Relaxed surfaces of KAu2Bi4 (P42/mnm)

Miller indices refer to the conventional cell with roughly a = 9.5 Å, c = 4.7 Å. A slab's termination, or an adsorbate's site, needn't be the most stable one. Unless it was free, the lattice is the bulk crystal's, which may come from another functional.

A (100) slab (8 Au, 16 Bi and 4 K atoms), relaxed in RPBE with the first 10 atoms held:
28
Lattice="9.6578 0 0 0 9.4866 0 0 0 25.2178" pbc="T T F"
Bi 8.854 2.372 10.89
Bi 8.854 7.115 10.89
Bi 1.719 0 11.805
Bi 1.719 4.743 11.805
K 4.829 2.372 12.609
K 4.829 7.115 12.609
Bi 7.938 0 13.413
Bi 7.938 4.743 13.413
Bi 0.804 2.372 14.328
Bi 0.804 7.115 14.328
K 0.256 0 8.105
Bi 6.438 2.378 8.822
Bi 6.438 7.109 8.822
Bi 3.938 4.743 9.318
Bi 4.03 0 9.361
Au 2.341 2.367 10.119
Au 2.341 7.12 10.119
Au 6.917 0 10.496
Au 6.851 4.743 10.491
Au 2.807 0 14.727
Au 2.741 4.743 14.722
Au 7.317 2.377 15.098
Au 7.317 7.11 15.098
Bi 5.72 0 15.9
Bi 5.628 4.743 15.857
Bi 3.22 2.366 16.396
Bi 3.22 7.121 16.396
K 9.402 4.743 17.113

A (100) slab (8 Au, 16 Bi and 4 K atoms), relaxed in RPBE with the first 15 atoms held:
28
Lattice="9.6578 0 0 0 9.4866 0 0 0 25.2178" pbc="T T F"
K 0.256 0 6.855
Bi 6.438 2.378 7.572
Bi 6.438 7.109 7.572
Bi 4.03 0 8.111
Bi 3.938 4.743 8.068
Au 2.341 2.367 8.869
Au 2.341 7.12 8.869
Au 6.917 0 9.246
Au 6.851 4.743 9.241
Bi 8.854 2.372 9.64
Bi 8.854 7.115 9.64
Bi 1.719 0 10.555
Bi 1.719 4.743 10.555
K 4.829 2.372 11.359
K 4.829 7.115 11.359
Bi 7.892 0 12.13
Bi 7.888 4.743 12.142
Bi 0.851 2.276 13.115
Bi 0.851 7.21 13.115
Au 2.688 4.743 13.453
Au 2.85 0 13.573
Au 7.333 2.371 13.839
Au 7.333 7.116 13.839
Bi 5.644 4.743 14.596
Bi 5.737 0 14.668
Bi 3.267 2.423 15.176
Bi 3.267 7.064 15.176
K 9.428 4.743 15.817

A (100) slab with OH added as an adsorbate (8 Au, 16 Bi, 1 H, 4 K and 1 O atoms), relaxed in RPBE with the first 15 atoms held:
30
Lattice="0 9.4866 0 -9.6578 0 0 0 0 25.2178" pbc="T T F"
K -9.402 0 6.855
Bi -3.22 2.378 7.572
Bi -3.22 7.109 7.572
Bi -5.628 0 8.111
Bi -5.72 4.743 8.068
Au -7.317 2.367 8.869
Au -7.317 7.12 8.869
Au -2.741 0 9.246
Au -2.807 4.743 9.241
Bi -0.804 2.372 9.64
Bi -0.804 7.115 9.64
Bi -7.938 0 10.555
Bi -7.938 4.743 10.555
K -4.829 2.372 11.359
K -4.829 7.115 11.359
Bi -1.808 0.157 12.247
Bi -1.845 4.617 12.249
Bi -8.628 2.291 12.99
Bi -8.956 7.18 13.062
Au -6.944 4.75 13.474
Au -6.82 0 13.559
Au -2.325 7.142 13.741
Au -2.904 2.384 13.92
Bi -4.083 4.957 14.726
Bi -4.036 9.325 14.775
Bi -6.618 7.103 15.19
Bi -6.398 2.472 15.329
K -0.284 4.47 15.959
O -8.05 2.966 16.865
H -7.843 2.468 17.672

A (100) slab with O2H added as an adsorbate (8 Au, 16 Bi, 1 H, 4 K and 2 O atoms), relaxed in RPBE with the first 15 atoms held:
31
Lattice="0 9.4866 0 -9.6578 0 0 0 0 25.2178" pbc="T T F"
K -9.402 0 6.855
Bi -3.22 2.378 7.572
Bi -3.22 7.109 7.572
Bi -5.628 0 8.111
Bi -5.72 4.743 8.068
Au -7.317 2.367 8.869
Au -7.317 7.12 8.869
Au -2.741 0 9.246
Au -2.807 4.743 9.241
Bi -0.804 2.372 9.64
Bi -0.804 7.115 9.64
Bi -7.938 0 10.555
Bi -7.938 4.743 10.555
K -4.829 2.372 11.359
K -4.829 7.115 11.359
Bi -1.818 0.151 12.257
Bi -1.851 4.6 12.254
Bi -8.648 2.292 12.987
Bi -8.957 7.167 13.053
Au -6.923 4.727 13.47
Au -6.827 9.477 13.553
Au -2.324 7.123 13.739
Au -2.927 2.374 13.927
Bi -4.086 4.95 14.729
Bi -4.037 9.31 14.781
Bi -6.624 7.084 15.181
Bi -6.411 2.404 15.302
K -0.313 4.536 16.028
O -8.323 2.585 16.67
O -8.03 3.517 17.81
H -8.009 2.882 18.549

A (100) slab (8 Au, 16 Bi and 4 K atoms), relaxed in RPBE with the first 15 atoms held:
28
Lattice="0 9.4866 0 -9.6578 0 0 0 0 25.2178" pbc="T T F"
K -9.402 0 6.855
Bi -3.22 2.378 7.572
Bi -3.22 7.109 7.572
Bi -5.628 0 8.111
Bi -5.72 4.743 8.068
Au -7.317 2.367 8.869
Au -7.317 7.12 8.869
Au -2.741 0 9.246
Au -2.807 4.743 9.241
Bi -0.804 2.372 9.64
Bi -0.804 7.115 9.64
Bi -7.938 0 10.555
Bi -7.938 4.743 10.555
K -4.829 2.372 11.359
K -4.829 7.115 11.359
Bi -1.808 0 12.19
Bi -1.811 4.74 12.197
Bi -8.897 2.281 13.127
Bi -8.87 7.208 13.121
Au -6.984 4.749 13.427
Au -6.848 0.011 13.544
Au -2.395 2.366 13.872
Au -2.375 7.117 13.868
Bi -4.052 4.743 14.637
Bi -3.986 9.481 14.695
Bi -6.471 2.427 15.156
Bi -6.451 7.075 15.153
K -0.254 4.737 15.835
